Relaxed structures from a DFT study of Ti on Al's site in Al7BN8 (Cm)

They can include metastable forms and reference structures, such as a clean host or a free molecule. Learned potentials proposed many of the starting structures, and made any amorphous part.

A periodic cell (Al41B6N48Ti, charge +1), relaxed in r2SCAN:
96
Lattice="9.7657 0 0.0055 4.8829 -9.1373 0.0027 -0.0177 0 -10.5579" pbc="T T T"
N 12.894 -6.093 -10.529
Al 9.889 -3.05 -10.532
N 8.012 -3.046 -10.532
N 3.129 -0.006 -10.539
Al 5.006 -0.004 -10.539
N 5.509 -7.637 -9.687
Al 7.414 -7.643 -9.663
Al 12.237 -7.589 -9.675
N 10.364 -7.588 -9.629
Al 2.482 -4.601 -9.647
N 10.371 -4.596 -9.628
N 5.487 -4.542 -9.633
Al 7.372 -4.534 -9.646
Al 7.364 -1.56 -9.647
Al 2.49 -1.491 -9.644
N 5.486 -1.547 -9.632
N 10.372 -1.494 -9.628
Ti 4.977 -7.628 -7.857
Al 9.831 -7.62 -7.851
Al 9.832 -4.559 -7.856
Al 4.941 -4.54 -7.865
Al 9.817 -1.576 -7.862
Al 4.956 -1.507 -7.856
N 7.894 -7.737 -7.798
N 12.796 -7.506 -7.808
N 3.029 -4.697 -7.791
N 7.913 -4.443 -7.797
N 7.911 -1.657 -7.799
N 3.039 -1.394 -7.789
N 10.419 -9.129 -6.989
N 5.547 -6.055 -6.976
Al 7.411 -6.079 -6.974
N 10.586 -6.085 -7.003
B 12.197 -6.031 -6.957
B 7.332 -3.052 -6.986
N 10.422 -3.057 -6.985
Al 2.494 -3.042 -6.971
N 5.703 -3.039 -7.009
N 0.839 -0.059 -6.984
B 2.492 -0.041 -6.975
Al 7.368 -0.033 -6.967
N 12.741 -6.085 -5.396
N 7.861 -3.047 -5.398
N 2.984 -0.006 -5.403
N 8.016 -6.091 -5.25
Al 9.76 -3.052 -5.269
N 3.137 -3.046 -5.252
Al 5.011 -3.041 -5.251
Al 4.883 0 -5.269
N 8.015 -0.002 -5.251
Al 4.868 -6.079 -5.24
Al 9.893 -6.09 -5.241
Al 0.118 -0.015 -5.22
N 5.495 -7.588 -4.362
Al 7.381 -7.583 -4.364
N 10.375 -7.638 -4.352
Al 12.25 -7.649 -4.36
N 5.498 -4.587 -4.353
Al 7.38 -4.599 -4.359
Al 2.489 -4.527 -4.357
Al 2.497 -1.562 -4.36
N 5.495 -1.496 -4.353
Al 7.373 -1.496 -4.358
N 10.377 -4.544 -4.347
N 10.381 -1.558 -4.346
Al 4.956 -7.626 -2.578
Al 9.839 -7.603 -2.573
Al 9.839 -4.582 -2.57
Al 4.957 -4.548 -2.576
Al 4.957 -1.532 -2.574
Al 9.841 -1.52 -2.572
N 12.806 -7.741 -2.521
N 7.922 -7.489 -2.521
N 7.922 -4.696 -2.517
N 3.042 -4.443 -2.519
N 3.04 -1.653 -2.519
N 7.924 -1.398 -2.519
N 10.595 -9.135 -1.734
N 5.711 -6.088 -1.748
B 7.344 -6.089 -1.73
N 10.43 -6.093 -1.709
Al 12.269 -6.091 -1.702
B 2.456 -3.047 -1.719
N 5.546 -3.042 -1.71
Al 7.386 -3.047 -1.698
N 10.593 -3.047 -1.729
N 0.666 -0.002 -1.727
Al 2.508 -0.003 -1.707
B 7.337 -0.004 -1.731
N 7.87 -6.088 -0.12
N 2.986 -3.047 -0.113
N 7.87 -0.005 -0.12
Al 5.017 -6.063 -0.007
Al 9.77 -6.086 0.003
Al 4.883 -3.039 0.002
Al 9.759 -0.029 -0.023

A periodic cell (Al41B6N48Ti, charge -1), relaxed in r2SCAN:
96
Lattice="9.7657 0 0.0055 4.8829 -9.1373 0.0027 -0.0177 0 -10.5579" pbc="T T T"
Al 4.997 -6.072 -10.549
Al 9.763 -6.095 -10.545
N 12.891 -6.098 -10.522
N 8.008 -3.051 -10.528
Al 9.886 -3.055 -10.517
Al 4.869 -3.043 -10.541
N 3.139 -0.012 -10.524
Al 5.019 -0.007 -10.533
Al 9.698 -0.034 -10.506
N 5.536 -7.63 -9.71
Al 7.422 -7.648 -9.639
N 10.371 -7.594 -9.63
Al 12.269 -7.609 -9.609
Al 2.476 -4.601 -9.628
N 10.361 -4.601 -9.619
N 5.477 -4.547 -9.621
Al 7.361 -4.542 -9.629
N 5.494 -1.551 -9.633
Al 7.381 -1.551 -9.617
Al 2.493 -1.495 -9.617
N 10.388 -1.525 -9.625
Ti 4.91 -7.79 -7.911
Al 9.719 -1.449 -7.866
N 7.929 -7.745 -7.785
Al 9.873 -7.605 -7.835
N 3.002 -4.627 -7.79
Al 4.911 -4.59 -7.836
N 7.885 -4.49 -7.79
Al 9.798 -4.522 -7.84
N 7.83 -1.809 -7.755
Al 4.995 -1.514 -7.842
N 3.081 -1.389 -7.779
N 12.66 -7.29 -7.732
Al 12.373 -9.121 -7.088
N 10.48 -9.129 -7
N 5.501 -6.097 -6.957
Al 7.359 -6.116 -6.965
N 10.532 -6.031 -6.985
B 12.173 -6.012 -6.99
N 5.666 -3.078 -6.993
B 7.296 -3.09 -6.998
Al 2.464 -3 -6.973
N 10.383 -2.993 -6.997
B 2.52 -0.036 -6.959
N 0.954 -0.081 -6.922
N 12.728 -6.055 -5.355
N 7.851 -3.072 -5.374
N 3.037 -0.003 -5.363
Al 9.811 -9.136 -5.282
N 12.922 -9.134 -5.281
Al 9.749 -3.036 -5.273
Al 4.854 -6.09 -5.25
N 7.998 -6.098 -5.233
Al 9.875 -6.077 -5.238
Al 4.991 -3.054 -5.248
N 3.114 -3.037 -5.239
Al 0.142 -0.011 -5.223
N 10.385 -7.63 -4.353
Al 12.265 -7.638 -4.386
N 5.504 -1.505 -4.356
Al 7.384 -1.496 -4.394
N 5.502 -7.592 -4.334
Al 7.386 -7.593 -4.349
N 5.483 -4.591 -4.332
Al 7.364 -4.605 -4.349
Al 2.478 -4.524 -4.346
N 10.363 -4.531 -4.336
N 10.386 -1.554 -4.323
Al 2.503 -1.548 -4.347
Al 4.951 -7.637 -2.558
Al 9.839 -7.607 -2.577
Al 4.948 -4.553 -2.565
Al 9.833 -4.579 -2.562
Al 4.957 -1.534 -2.578
Al 9.834 -1.516 -2.555
N 12.801 -7.74 -2.533
N 7.921 -7.495 -2.503
N 7.917 -4.702 -2.504
N 3.032 -4.438 -2.501
N 3.04 -1.651 -2.505
N 7.918 -1.409 -2.539
N 5.707 -6.087 -1.736
B 7.344 -6.091 -1.708
N 10.427 -6.095 -1.709
Al 12.268 -6.103 -1.693
B 2.458 -3.051 -1.699
N 10.588 -3.051 -1.717
N 5.542 -3.043 -1.704
Al 7.383 -3.044 -1.696
N 0.65 -0.009 -1.685
Al 2.493 -0.007 -1.679
N 5.695 -0.001 -1.748
B 7.33 -0.009 -1.732
N 7.831 -0.012 -0.19
N 7.879 -6.09 -0.115
N 2.99 -3.051 -0.109

A periodic cell (Al41B6N48Ti, charge -1, atomic moments summing to 1.3 μB), relaxed in r2SCAN:
96
Lattice="9.7657 0 0.0055 4.8829 -9.1373 0.0027 -0.0177 0 -10.5579" pbc="T T T"
Al 5.012 -6.085 -10.548
Al 9.763 -6.091 -10.547
N 12.899 -6.091 -10.523
Al 9.887 -3.05 -10.518
Al 4.868 -3.043 -10.543
N 8.01 -3.05 -10.528
N 3.145 -0.013 -10.53
Al 5.018 -0.004 -10.532
Al 9.722 -0.001 -10.521
N 5.567 -7.633 -9.752
Al 7.415 -7.643 -9.648
N 10.368 -7.59 -9.636
Al 12.269 -7.589 -9.612
Al 2.483 -4.603 -9.629
N 10.367 -4.597 -9.62
N 5.481 -4.542 -9.627
Al 7.362 -4.54 -9.636
N 5.499 -1.551 -9.632
Al 7.38 -1.552 -9.633
Al 2.492 -1.49 -9.624
N 10.378 -1.511 -9.624
Ti 4.869 -7.778 -7.874
N 7.922 -7.745 -7.787
Al 9.86 -7.612 -7.841
N 3.005 -4.65 -7.789
Al 4.92 -4.581 -7.845
N 7.89 -4.463 -7.795
Al 9.799 -4.536 -7.844
N 7.866 -1.731 -7.773
Al 4.983 -1.511 -7.847
Al 9.777 -1.501 -7.849
N 3.077 -1.407 -7.787
N 12.595 -7.333 -7.749
N 10.452 -9.134 -6.986
Al 12.326 -9.104 -7.018
N 5.507 -6.07 -6.962
Al 7.354 -6.108 -6.972
N 10.516 -6.042 -6.983
B 12.146 -6.046 -6.988
N 5.682 -3.055 -7.002
B 7.309 -3.058 -7.001
Al 2.477 -3.023 -6.972
N 10.398 -3.028 -6.989
B 2.509 -0.051 -6.96
N 0.952 -0.124 -6.926
N 12.724 -6.067 -5.353
N 7.855 -3.059 -5.381
N 3.028 -0.007 -5.361
Al 4.855 -6.088 -5.257
Al 4.999 -3.048 -5.251
Al 9.753 -3.044 -5.269
Al 4.914 0.001 -5.272
N 12.907 -9.135 -5.247
N 7.995 -6.095 -5.239
Al 9.87 -6.082 -5.234
N 3.121 -3.042 -5.241
Al 0.135 -0.018 -5.235
Al 7.379 -7.592 -4.355
Al 12.261 -7.638 -4.363
Al 7.363 -4.602 -4.356
Al 7.38 -1.496 -4.373
N 5.496 -7.594 -4.344
N 10.381 -7.631 -4.345
N 5.484 -4.588 -4.338
Al 2.48 -4.529 -4.347
N 10.364 -4.536 -4.334
Al 2.498 -1.553 -4.349
N 10.382 -1.561 -4.326
N 5.502 -1.505 -4.348
Al 4.958 -7.635 -2.563
Al 9.838 -7.605 -2.57
Al 4.951 -4.552 -2.567
Al 9.835 -4.579 -2.561
Al 4.956 -1.534 -2.573
Al 9.835 -1.52 -2.558
N 12.805 -7.741 -2.518
N 7.921 -7.494 -2.507
N 7.919 -4.696 -2.511
N 3.035 -4.438 -2.503
N 3.04 -1.652 -2.506
N 7.92 -1.408 -2.526
N 5.712 -6.082 -1.746
B 7.346 -6.088 -1.713
N 10.433 -6.093 -1.709
Al 12.274 -6.099 -1.688
B 2.459 -3.051 -1.702
N 10.591 -3.051 -1.716
N 5.544 -3.043 -1.704
Al 7.385 -3.045 -1.695
N 0.654 -0.015 -1.704
Al 2.494 -0.005 -1.683
N 5.701 -0.001 -1.742
B 7.335 -0.005 -1.718
N 7.843 -0.009 -0.16
N 7.889 -6.079 -0.124
N 2.987 -3.048 -0.109

A periodic cell (Al41B6N48Ti, charge -3), relaxed in r2SCAN:
96
Lattice="9.7657 0 0.0055 4.8829 -9.1373 0.0027 -0.0177 0 -10.5579" pbc="T T T"
Al 9.929 -9.136 -10.551
Al 14.55 -9.12 -10.478
Al 5.017 -6.094 -10.545
Al 9.78 -6.093 -10.546
N 12.905 -6.108 -10.523
Al 4.875 -3.031 -10.545
N 8.01 -3.03 -10.533
Al 9.885 -3.03 -10.517
N 3.162 -0.007 -10.541
N 5.603 -7.624 -9.761
N 10.406 -7.592 -9.663
N 5.52 -1.542 -9.657
Al 12.337 -7.676 -9.572
Al 7.438 -7.64 -9.637
Al 2.487 -4.614 -9.627
N 10.368 -4.588 -9.629
N 5.482 -4.538 -9.639
Al 7.366 -4.526 -9.64
Al 2.495 -1.478 -9.619
Al 7.425 -1.475 -9.604
N 10.388 -1.507 -9.626
Ti 4.794 -7.818 -7.902
Al 4.907 -4.605 -7.851
Al 5.048 -1.51 -7.857
N 8.025 -7.732 -7.801
Al 9.975 -7.589 -7.847
N 2.998 -4.585 -7.795
N 7.883 -4.517 -7.805
Al 9.785 -4.493 -7.849
N 7.795 -1.883 -7.762
N 3.137 -1.385 -7.805
Al 9.683 -1.383 -7.843
N 12.556 -7.213 -7.728
Al 12.457 -9.12 -7.091
N 10.515 -9.133 -7
N 5.506 -6.094 -6.971
Al 7.354 -6.148 -6.989
N 10.508 -5.975 -6.968
B 12.135 -5.997 -6.988
N 5.655 -3.097 -6.998
B 7.28 -3.116 -7.029
Al 2.461 -2.96 -6.995
N 10.375 -2.967 -7.005
N 1.076 -0.067 -6.967
B 2.577 -0.003 -7.001
N 7.962 -9.127 -5.36
N 7.845 -3.087 -5.366
Al 0.075 -0.001 -5.357
Al 9.842 -9.129 -5.293
Al 4.851 -6.093 -5.272
N 12.722 -6.032 -5.336
Al 4.972 -3.055 -5.263
Al 9.738 -3.021 -5.285
N 7.978 -6.097 -5.239
Al 9.849 -6.057 -5.241
N 3.096 -3.022 -5.249
N 7.954 -0.001 -5.21
N 5.484 -7.609 -4.369
Al 7.369 -7.605 -4.373
N 10.37 -7.601 -4.36
Al 12.246 -7.62 -4.384
Al 7.349 -4.606 -4.356
Al 2.484 -1.516 -4.378
N 5.485 -1.52 -4.364
Al 7.359 -1.514 -4.394
N 10.367 -1.524 -4.362
N 5.469 -4.589 -4.339
Al 2.47 -4.51 -4.346
N 10.355 -4.514 -4.336
N 12.798 -7.718 -2.558
Al 4.947 -7.643 -2.585
Al 9.826 -7.595 -2.591
Al 4.943 -4.552 -2.569
Al 9.829 -4.567 -2.564
Al 4.936 -1.534 -2.596
Al 9.823 -1.499 -2.586
N 7.911 -1.431 -2.57
N 7.911 -7.488 -2.517
N 7.914 -4.695 -2.511
N 3.027 -4.429 -2.502
N 3.023 -1.643 -2.521
N 10.558 -9.135 -1.791
N 5.707 -6.081 -1.754
B 7.329 -0.012 -1.784
Al 7.36 -9.136 -1.676
B 7.345 -6.085 -1.718
N 10.43 -6.085 -1.719
Al 12.275 -6.109 -1.686
B 2.453 -3.042 -1.705
N 5.536 -3.037 -1.715
Al 7.382 -3.03 -1.695
N 10.582 -3.038 -1.726
N 0.637 -0.009 -1.7
N 7.811 -0.019 -0.318
N 7.9 -6.072 -0.135
N 2.99 -3.045 -0.118

A periodic cell (Al41B6N48Ti, charge -3, atomic moments summing to 1.5 μB), relaxed in r2SCAN:
96
Lattice="9.7657 0 0.0055 4.8829 -9.1373 0.0027 -0.0177 0 -10.5579" pbc="T T T"
Al 5.016 -6.088 -10.552
Al 9.778 -6.095 -10.55
Al 14.573 -9.121 -10.475
N 12.9 -6.109 -10.523
Al 4.89 -3.029 -10.545
N 8.013 -3.015 -10.525
Al 9.888 -3.043 -10.523
N 3.17 -0.015 -10.542
N 5.615 -7.614 -9.801
N 10.383 -7.594 -9.661
N 10.411 -1.527 -9.651
Al 12.316 -7.679 -9.572
Al 7.428 -7.647 -9.64
Al 2.49 -4.616 -9.628
N 10.37 -4.594 -9.629
N 5.483 -4.535 -9.64
Al 7.366 -4.519 -9.639
Al 2.505 -1.488 -9.632
N 5.528 -1.539 -9.646
Al 7.444 -1.446 -9.584
Ti 4.708 -7.762 -7.956
Al 9.78 -4.5 -7.852
Al 5.009 -1.516 -7.861
Al 9.741 -1.409 -7.881
N 7.986 -7.749 -7.792
Al 9.948 -7.589 -7.844
N 3.001 -4.6 -7.794
Al 4.919 -4.599 -7.847
N 7.884 -4.504 -7.804
N 3.104 -1.395 -7.806
N 12.482 -7.236 -7.7
N 7.84 -1.853 -7.723
Al 12.353 -9.125 -7.121
N 5.522 -6.071 -6.968
Al 7.349 -6.145 -6.987
N 10.483 -5.972 -6.959
B 12.112 -5.996 -6.976
N 5.666 -3.079 -7.002
B 7.302 -3.106 -7.01
Al 2.462 -2.98 -6.993
N 10.385 -2.989 -7.008
B 2.497 -0.026 -6.99
N 5.578 -0.007 -6.998
N 0.981 -0.114 -6.924
N 7.851 -3.088 -5.367
N 7.929 -9.134 -5.349
Al 9.807 -9.131 -5.289
N 12.895 -9.13 -5.281
Al 4.858 -6.087 -5.284
N 12.72 -6.028 -5.342
Al 4.984 -3.049 -5.265
Al 9.746 -3.024 -5.289
Al 0.131 0.001 -5.291
N 7.98 -6.096 -5.231
Al 9.846 -6.057 -5.233
N 3.104 -3.025 -5.248
N 5.492 -7.59 -4.353
Al 7.371 -7.596 -4.36
N 10.38 -7.613 -4.368
Al 12.262 -7.624 -4.411
Al 2.488 -1.53 -4.362
N 5.502 -1.508 -4.37
Al 7.383 -1.5 -4.419
N 5.474 -4.582 -4.342
Al 7.353 -4.604 -4.35
Al 2.477 -4.511 -4.342
N 10.362 -4.515 -4.335
N 10.376 -1.543 -4.338
N 12.805 -7.72 -2.576
Al 4.955 -7.635 -2.573
Al 9.837 -7.598 -2.593
Al 9.836 -4.568 -2.564
Al 4.95 -4.545 -2.573
Al 4.951 -1.53 -2.599
Al 9.831 -1.506 -2.572
N 7.918 -1.419 -2.585
N 7.921 -7.486 -2.511
N 7.921 -4.687 -2.506
N 3.036 -4.431 -2.5
N 3.038 -1.647 -2.517
N 10.568 -9.135 -1.79
N 5.711 -6.07 -1.759
B 7.34 -0.009 -1.786
Al 7.368 -9.135 -1.676
B 7.35 -6.078 -1.71
N 10.436 -6.088 -1.723
Al 12.28 -6.113 -1.69
B 2.466 -3.047 -1.702
N 5.547 -3.032 -1.717
Al 7.391 -3.018 -1.693
N 10.592 -3.046 -1.724
N 0.647 -0.011 -1.705
N 7.824 -0.01 -0.322
N 7.903 -6.065 -0.133
N 3.006 -3.052 -0.12
Al 5.066 -0.002 0.003

A periodic cell (Al41B6N48Ti, charge -2, atomic moments summing to 0.8 μB), relaxed in r2SCAN:
96
Lattice="9.7657 0 0.0055 4.8829 -9.1373 0.0027 -0.0177 0 -10.5579" pbc="T T T"
Al 14.569 -9.132 -10.485
Al 5.014 -6.091 -10.534
Al 9.779 -6.098 -10.536
N 12.9 -6.118 -10.507
Al 4.881 -3.037 -10.535
N 8.01 -3.03 -10.518
Al 9.887 -3.045 -10.509
N 3.157 -0.011 -10.523
Al 5.038 -0.005 -10.537
N 5.586 -7.629 -9.738
Al 12.315 -7.669 -9.568
Al 7.427 -7.643 -9.63
N 10.393 -7.598 -9.636
Al 2.489 -4.616 -9.619
N 10.371 -4.596 -9.616
N 5.484 -4.542 -9.626
Al 7.368 -4.531 -9.628
Al 2.494 -1.488 -9.616
N 5.514 -1.547 -9.632
Al 7.418 -1.49 -9.595
N 10.388 -1.515 -9.624
Ti 4.8 -7.776 -7.905
Al 9.722 -1.454 -7.858
N 7.966 -7.746 -7.78
Al 9.915 -7.599 -7.833
N 3.004 -4.609 -7.782
Al 4.918 -4.596 -7.839
N 7.888 -4.505 -7.791
Al 9.792 -4.517 -7.838
Al 5.003 -1.515 -7.845
N 3.089 -1.389 -7.784
N 12.586 -7.245 -7.697
N 7.834 -1.846 -7.728
Al 12.369 -9.127 -7.118
N 5.507 -6.078 -6.955
Al 7.349 -6.134 -6.97
N 10.513 -6.003 -6.963
B 12.148 -6.001 -6.973
N 5.665 -3.08 -6.99
B 7.299 -3.107 -6.995
Al 2.467 -2.99 -6.973
N 10.388 -2.999 -6.991
B 2.508 -0.026 -6.975
N 5.594 0 -6.996
N 0.958 -0.087 -6.94
N 7.852 -3.085 -5.364
N 3.036 0 -5.357
Al 9.808 -9.135 -5.284
N 12.912 -9.132 -5.29
Al 4.859 -6.089 -5.255
N 12.727 -6.037 -5.331
Al 9.749 -3.035 -5.271
Al 0.14 -0.012 -5.252
N 7.99 -6.099 -5.228
Al 9.863 -6.068 -5.229
Al 4.99 -3.054 -5.248
N 3.112 -3.033 -5.234
N 10.384 -7.625 -4.357
Al 12.267 -7.633 -4.397
N 5.504 -1.505 -4.36
Al 7.385 -1.497 -4.408
N 5.499 -7.597 -4.338
Al 7.379 -7.595 -4.347
N 5.48 -4.588 -4.326
Al 7.359 -4.608 -4.34
Al 2.479 -4.518 -4.328
N 10.363 -4.525 -4.325
N 10.385 -1.55 -4.326
Al 2.499 -1.541 -4.346
N 12.806 -7.733 -2.555
Al 4.957 -7.638 -2.559
Al 9.842 -7.603 -2.58
Al 4.953 -4.553 -2.556
Al 9.838 -4.576 -2.551
Al 4.957 -1.535 -2.583
Al 9.835 -1.513 -2.557
N 7.921 -1.42 -2.567
N 7.926 -7.493 -2.501
N 7.923 -4.697 -2.497
N 3.037 -4.436 -2.486
N 3.042 -1.649 -2.503
N 5.689 -0.001 -1.767
B 7.335 -0.011 -1.764
N 5.713 -6.082 -1.734
B 7.352 -6.086 -1.701
N 10.438 -6.095 -1.706
Al 12.281 -6.115 -1.679
B 2.464 -3.051 -1.69
N 5.548 -3.039 -1.702
Al 7.391 -3.031 -1.689
N 10.592 -3.049 -1.709
N 0.65 -0.012 -1.688
Al 2.492 -0.004 -1.671
N 7.824 -0.017 -0.275
N 7.899 -6.078 -0.117
N 2.996 -3.051 -0.103

A periodic cell (Al41B6N48Ti, atomic moments summing to 0.7 μB), relaxed in r2SCAN:
96
Lattice="9.7657 0 0.0055 4.8829 -9.1373 0.0027 -0.0177 0 -10.5579" pbc="T T T"
N 12.887 -6.085 -10.53
Al 4.861 -3.044 -10.543
N 8.007 -3.049 -10.524
Al 9.884 -3.05 -10.519
N 3.125 -0.011 -10.531
Al 4.999 -0.006 -10.53
N 5.512 -7.645 -9.728
Al 7.404 -7.645 -9.657
N 10.343 -7.587 -9.631
Al 12.221 -7.566 -9.647
Al 2.478 -4.597 -9.635
N 10.363 -4.596 -9.622
N 5.478 -4.545 -9.623
Al 7.361 -4.539 -9.634
Al 7.358 -1.565 -9.636
Al 2.485 -1.492 -9.625
N 5.483 -1.55 -9.627
N 10.365 -1.499 -9.615
Ti 4.987 -7.712 -7.883
N 7.888 -7.738 -7.792
Al 9.826 -7.619 -7.841
N 12.702 -7.406 -7.788
N 3.015 -4.675 -7.794
Al 4.928 -4.571 -7.841
Al 9.814 -4.552 -7.845
N 7.9 -4.446 -7.793
N 7.886 -1.681 -7.785
Al 4.966 -1.51 -7.844
Al 9.799 -1.532 -7.835
N 3.058 -1.404 -7.783
N 10.433 -9.13 -6.985
Al 12.291 -9.114 -6.993
Al 7.374 -6.084 -6.963
N 10.549 -6.073 -6.999
B 12.183 -6.068 -7.006
Al 2.485 -3.039 -6.97
N 5.695 -3.046 -7.002
B 7.32 -3.041 -6.995
N 10.409 -3.047 -6.983
B 2.495 -0.055 -6.952
N 5.523 -6.058 -6.937
N 0.916 -0.11 -6.927
N 12.727 -6.083 -5.375
N 7.858 -3.048 -5.386
N 3.012 -0.009 -5.37
N 12.91 -9.134 -5.25
Al 9.757 -3.05 -5.264
Al 4.901 0 -5.265
Al 4.854 -6.084 -5.238
N 8.011 -6.092 -5.239
Al 9.888 -6.089 -5.24
N 3.131 -3.047 -5.245
Al 5.008 -3.044 -5.247
Al 0.134 -0.02 -5.215
Al 7.382 -7.586 -4.355
Al 12.259 -7.642 -4.358
Al 7.373 -4.598 -4.354
Al 2.486 -4.534 -4.356
Al 7.381 -1.492 -4.362
N 5.498 -7.593 -4.345
N 10.381 -7.636 -4.341
N 5.492 -4.585 -4.338
N 10.372 -4.543 -4.339
Al 2.501 -1.561 -4.35
N 10.384 -1.566 -4.327
N 5.503 -1.499 -4.344
Al 4.955 -7.627 -2.568
Al 9.838 -7.605 -2.566
Al 9.836 -4.578 -2.565
Al 4.952 -4.548 -2.569
Al 4.958 -1.534 -2.568
Al 9.837 -1.525 -2.562
N 12.804 -7.743 -2.509
N 7.921 -7.492 -2.508
N 7.92 -4.697 -2.509
N 3.036 -4.438 -2.51
N 3.042 -1.653 -2.509
N 7.92 -1.399 -2.511
N 5.707 -6.084 -1.742
B 7.34 -6.088 -1.718
N 10.427 -6.091 -1.707
Al 12.266 -6.09 -1.699
B 2.457 -3.049 -1.707
N 5.544 -3.044 -1.699
Al 7.384 -3.048 -1.692
N 10.59 -3.05 -1.715
N 0.659 -0.009 -1.72
Al 2.5 -0.006 -1.697
N 5.706 0 -1.728
B 7.334 -0.002 -1.709
N 7.868 -6.086 -0.117
N 2.981 -3.045 -0.108
N 7.853 -0.001 -0.111
Al 5.011 -6.068 0.001
Al 9.765 -6.084 0.006
Al 9.747 -0.032 -0.011

A periodic cell (Al41B6N48Ti, charge +1), relaxed in r2SCAN:
96
Lattice="9.7657 0 0.0055 4.8829 -9.1373 0.0027 -0.0177 0 -10.5579" pbc="T T T"
Al 5.006 -6.093 -10.54
N 12.894 -6.087 -10.534
N 8.009 -3.055 -10.536
Al 9.886 -3.048 -10.536
N 3.131 -0.003 -10.533
Ti 5.062 -0.002 -10.55
N 5.476 -7.646 -9.638
Al 7.352 -7.629 -9.63
Al 12.292 -7.564 -9.624
N 10.387 -7.544 -9.604
Al 2.487 -4.602 -9.642
N 5.489 -4.551 -9.633
N 10.373 -4.591 -9.632
Al 7.368 -4.542 -9.639
N 5.501 -1.596 -9.608
Al 7.406 -1.579 -9.627
Al 2.468 -1.514 -9.632
N 10.357 -1.494 -9.635
Al 4.947 -4.59 -7.854
Al 9.83 -4.551 -7.853
N 7.913 -7.742 -7.802
Al 4.951 -7.609 -7.85
Al 9.822 -7.614 -7.815
N 12.799 -7.491 -7.791
N 3.031 -4.698 -7.801
N 7.914 -4.446 -7.798
N 7.915 -1.653 -7.793
Al 4.94 -1.528 -7.818
Al 9.833 -1.533 -7.845
N 3.032 -1.402 -7.804
N 5.537 -6.098 -6.994
Al 7.374 -6.089 -6.978
N 10.586 -6.082 -7.013
B 12.216 -6.086 -6.988
Al 2.492 -3.054 -6.979
N 5.704 -3.057 -7.013
B 7.334 -3.058 -6.99
N 10.42 -3.044 -6.989
N 0.822 -0.002 -7.015
B 2.445 -0.004 -6.993
N 5.539 -0.002 -7
Al 7.383 -0.003 -6.978
N 12.744 -6.091 -5.396
N 7.859 -3.053 -5.397
N 2.979 -0.003 -5.404
Al 4.877 -6.094 -5.277
N 8.021 -6.097 -5.257
Al 9.895 -6.084 -5.258
Al 5.012 -3.057 -5.259
N 3.137 -3.047 -5.258
Al 9.758 -3.047 -5.274
Al 0.126 -0.003 -5.259
Al 4.878 -0.002 -5.279
N 8.017 -0.002 -5.255
N 5.492 -7.592 -4.358
Al 7.37 -7.583 -4.376
N 10.379 -7.637 -4.368
Al 12.261 -7.647 -4.372
N 5.495 -4.598 -4.354
Al 7.375 -4.61 -4.368
Al 2.493 -4.537 -4.37
N 10.379 -4.542 -4.353
Al 2.487 -1.559 -4.378
N 5.497 -1.503 -4.371
Al 7.38 -1.495 -4.375
N 10.376 -1.55 -4.354
Al 4.962 -7.625 -2.582
Al 9.824 -7.574 -2.612
Al 4.958 -4.565 -2.581
Al 9.839 -4.577 -2.581
Al 4.939 -1.566 -2.615
Al 9.844 -1.516 -2.579
N 12.809 -7.748 -2.52
N 7.919 -7.494 -2.522
N 7.921 -4.698 -2.519
N 3.039 -4.445 -2.522
N 3.034 -1.651 -2.524
N 7.926 -1.397 -2.522
N 5.724 -0.002 -1.812
B 7.373 -0.002 -1.757
N 5.71 -6.093 -1.737
B 7.335 -6.09 -1.725
N 10.428 -6.095 -1.713
Al 12.272 -6.094 -1.702
B 2.449 -3.056 -1.728
Al 7.387 -3.05 -1.704
N 5.543 -3.044 -1.714
N 10.59 -3.048 -1.733
N 0.657 -0.002 -1.709
Al 2.492 -0.003 -1.729
N 7.866 -6.099 -0.118
N 2.981 -3.044 -0.121
N 7.822 -0.003 -0.122
Al 9.756 -6.056 -0.008
Al 4.87 -3.086 -0.008
Al 9.751 -0.001 0.004
